Relaxed surfaces of CdTeGa3As3 (P63mc)

Miller indices refer to the conventional cell with roughly a = 8.3 Å, c = 6.8 Å. A slab's termination, or an adsorbate's site, needn't be the most stable one. Unless it was free, the lattice is the bulk crystal's, which may come from another functional.

A (10-10) slab (12 As, 4 Cd, 12 Ga and 4 Te atoms), relaxed in r2SCAN:
32
Lattice="6.7868 0 0 0 8.3693 0 0 0 26.46" pbc="T T F"
As 5.89 4.185 7.03
Te 6.209 0 7.07
Cd 3.539 0 7.73
Ga 3.651 4.185 7.851
As 2.402 2.207 8.45
Ga 6.679 2.311 8.436
Ga 6.679 6.058 8.436
As 2.402 6.162 8.45
As 5.825 2.18 10.737
Ga 3.367 2.309 10.723
Ga 3.367 6.06 10.723
As 5.825 6.19 10.737
Ga 6.758 4.185 11.747
Te 2.627 0 12.038
Cd 6.546 0 11.973
As 2.421 4.185 11.969
Te 6.02 4.185 14.422
As 5.814 0 14.491
Cd 3.152 4.185 14.487
Ga 3.365 0 14.713
Ga 6.76 1.875 15.737
As 2.431 2.005 15.723
As 2.431 6.364 15.723
Ga 6.76 6.494 15.737
Ga 3.286 1.874 18.024
As 5.795 1.978 18.01
As 5.795 6.392 18.01
Ga 3.286 6.496 18.024
Ga 0.258 0 18.609
Cd 0.145 4.185 18.73
As 2.497 0 19.43
Te 2.816 4.185 19.39

A (11-20) slab (18 As, 6 Cd, 18 Ga and 6 Te atoms), relaxed in r2SCAN:
48
Lattice="6.7868 0 0 0 14.496 0 0 0 26.7818" pbc="T T F"
As 5.843 1.29 7.048
As 2.45 13.206 7.048
Ga 3.578 0.738 7.704
Ga 0.184 13.758 7.704
Te 6.182 4.878 9.091
Te 2.789 9.618 9.091
Ga 6.667 2.223 9.19
As 2.386 2.265 9.174
As 5.78 12.231 9.174
Ga 3.274 12.273 9.19
Cd 3.495 4.543 9.64
Cd 0.102 9.953 9.64
Ga 3.334 1.076 11.121
Ga 6.727 13.42 11.121
As 5.792 1.171 11.231
As 2.399 13.325 11.231
As 2.436 6.148 11.358
Ga 6.755 6.069 11.436
As 5.83 8.348 11.358
Ga 3.362 8.427 11.436
Cd 6.525 2.43 13.391
Te 2.606 2.465 13.391
As 5.832 4.942 13.391
Ga 3.386 5.17 13.391
Ga 6.779 9.326 13.391
As 2.439 9.554 13.391
Te 6 12.031 13.391
Cd 3.132 12.066 13.391
Ga 6.755 6.069 15.346
Ga 3.362 8.427 15.346
As 2.436 6.148 15.424
As 5.83 8.348 15.424
As 5.792 1.171 15.551
As 2.399 13.325 15.551
Ga 3.334 1.076 15.66
Ga 6.727 13.42 15.66
Cd 3.495 4.543 17.141
Cd 0.102 9.953 17.141
Ga 6.667 2.223 17.591
As 2.386 2.265 17.608
As 5.78 12.231 17.608
Ga 3.274 12.273 17.591
Te 6.182 4.878 17.691
Te 2.789 9.618 17.691
Ga 3.578 0.738 19.078
Ga 0.184 13.758 19.078
As 5.843 1.29 19.734
As 2.45 13.206 19.734

A (21-30) slab (24 As, 8 Cd, 24 Ga and 8 Te atoms), relaxed in r2SCAN with the first 32 atoms held:
64
Lattice="6.7868 0 0 0 22.143 0 0 0 26.9983" pbc="T T F"
Ga 3.408 17.232 11.025
As 5.86 17.341 11.15
Cd 3.213 6.327 11.216
Te 6.071 6.327 11.216
Ga 0.015 15.109 11.433
As 2.467 15.054 11.59
Ga 0.015 3.705 11.721
As 2.467 3.868 11.689
Ga 3.408 21.601 12.538
As 5.86 21.438 12.569
As 5.86 10.252 12.669
Ga 3.408 10.198 12.825
Te 2.678 18.98 13.043
Cd 6.606 18.98 13.043
As 2.467 7.966 13.109
Ga 0.015 8.074 13.234
Ga 3.408 2.997 13.764
As 5.86 3.106 13.889
Cd 3.213 14.235 13.956
Te 6.071 14.235 13.956
Ga 0.015 0.874 14.173
As 2.467 0.82 14.329
As 2.467 11.776 14.429
Ga 0.015 11.614 14.46
As 5.86 7.204 15.309
Ga 3.408 7.366 15.278
As 5.86 18.16 15.408
Ga 3.408 18.106 15.565
Te 2.678 4.745 15.782
Cd 6.606 4.745 15.782
As 2.467 15.874 15.848
Ga 0.015 15.982 15.974
As 5.904 16.691 7.031
As 2.509 14.14 7.524
Ga 3.639 16.258 7.772
Ga 0.244 14.815 8.045
Te 6.251 20.621 8.373
As 2.448 18.054 8.907
Ga 6.726 18.026 8.955
Cd 3.574 20.376 8.97
As 5.938 2.426 9.781
Ga 3.33 13.603 9.802
As 5.839 13.569 9.765
Te 2.863 10.975 10.251
As 2.434 0.091 10.367
Ga 6.708 0.18 10.448
Ga 3.666 2.166 10.468
Cd 0.183 11.428 10.646
Cd 3.576 21.787 16.352
Ga 0.273 8.906 16.531
Ga 3.315 10.891 16.55
As 5.827 10.98 16.632
Te 6.257 0.097 16.747
As 2.545 8.645 17.218
As 2.445 19.646 17.234
Ga 6.723 19.611 17.196
Cd 0.18 12.838 18.028
Ga 3.333 15.188 18.043
As 5.842 15.16 18.091
Te 2.858 12.594 18.625
Ga 3.637 18.399 18.954
Ga 0.246 16.956 19.227
As 5.902 19.075 19.475
As 2.51 16.523 19.967

A (10-10) slab (18 As, 6 Cd, 18 Ga and 6 Te atoms), relaxed in r2SCAN with the first 16 atoms held:
48
Lattice="6.7868 0 0 0 8.3693 0 0 0 33.708" pbc="T T F"
Cd 3.213 4.185 14.438
Te 6.071 4.185 14.438
As 5.86 0 14.526
Ga 3.408 0 14.691
As 2.467 2.016 15.69
As 2.467 6.353 15.69
Ga 0.015 1.873 15.773
Ga 0.015 6.496 15.773
Ga 3.408 1.873 17.935
Ga 3.408 6.496 17.935
As 5.86 2.016 18.018
As 5.86 6.353 18.018
Ga 0.015 0 19.017
As 2.467 0 19.182
Te 2.678 4.185 19.27
Cd 6.606 4.185 19.27
As 5.933 4.185 7.04
Te 6.251 0 7.074
Cd 3.578 0 7.72
Ga 3.69 4.185 7.849
As 2.442 2.205 8.442
Ga 6.719 2.308 8.445
Ga 6.719 6.061 8.445
As 2.442 6.164 8.442
As 5.865 2.175 10.746
Ga 3.409 2.307 10.714
Ga 3.409 6.062 10.714
As 5.865 6.194 10.746
Ga 6.786 4.185 11.762
As 2.452 4.185 11.944
Te 2.661 0 12.031
Cd 6.573 0 12.004
Cd 3.179 0 21.704
Te 6.054 0 21.677
As 5.846 4.185 21.764
Ga 3.392 4.185 21.946
As 2.472 2.175 22.962
Ga 0.016 2.307 22.994
Ga 0.016 6.062 22.994
As 2.472 6.194 22.962
As 5.835 2.205 25.266
Ga 3.326 2.308 25.263
Ga 3.326 6.061 25.263
As 5.835 6.164 25.266
Ga 0.297 4.185 25.859
Cd 0.185 0 25.988
Te 2.858 0 26.634
As 2.539 4.185 26.668
